Crystal record: Y2Hf2Ir3 (R-3m)

The starting structure is a guess, made by putting other elements into another crystal's structure, and relaxing or resizing it with learned potentials.

Our DFT code relaxed the cell in r2SCAN, with our DFT code's soft PAW datasets, plane waves to 500 eV, Gaussian smearing of 0.1 eV. A copy was also relaxed with PBEsol (our DFT code) and the machine-learned potential MACE-MPA-0.

Computing times, on virtual CPUs of a shared Intel Xeon server
Method | k-points | One run
r2SCAN (our DFT code) | 10×10×10 | 2.2 min on 2 CPUs
r2SCAN (VASP) | 10×10×10 | not given
PBEsol (our DFT code) | 10×10×10 | 2.3 min on 1 CPU
HSE06 (our DFT code) | 10×10×10 | 2.1 min on 16 CPUs
HISS (our DFT code) | 10×10×10 | 2.3 min on 16 CPUs
MACE-MPA-0 | n/a | under 1 s on 1 CPU
One run is the wall time to compute the 7-atom cell from scratch, at fixed geometry with those k-points, plus any analysis of its bands, orbitals and charges, which differs between methods.

The density of states is a broadened average over interpolated bands, and can be 20% or more from the value at the Fermi level itself.

data_Y2Hf2Ir3
_symmetry_space_group_name_H-M 'R-3m'
_symmetry_Int_Tables_number 166
_cell_length_a 4.593
_cell_length_b 4.593
_cell_length_c 24.048
_cell_angle_alpha 90
_cell_angle_beta 90
_cell_angle_gamma 120
loop_
_atom_site_label
_atom_site_fract_x
_atom_site_fract_y
_atom_site_fract_z
Y1 0 0 0.1246
Hf1 0 0 0.3747
Ir1 0 0 0
Ir2 0 0 0.2596

Formation energy (eV/atom): r2SCAN gives −0.974, PBEsol gives −0.835, MACE-MPA-0 gives −0.841
Volume per atom (Å³): r2SCAN gives 20.92, PBEsol gives 20.43, MACE-MPA-0 gives 21.17
Bulk modulus (GPa): PBEsol gives 121, MACE-MPA-0 gives 92
Density of states at E_F (states/eV per atom): r2SCAN gives 0.31, PBEsol gives 0.40
Shear modulus (GPa): PBEsol gives 60, MACE-MPA-0 gives 43
Debye temperature from elasticity (K): PBEsol gives 263, MACE-MPA-0 gives 224
Highest phonon at Γ (cm⁻¹): PBEsol gives 192, MACE-MPA-0 gives 168

It has no band gap in r2SCAN. It has none in HSE06 or HISS either.

At 0 K, PBEsol finds no imaginary vibration at the zone centre.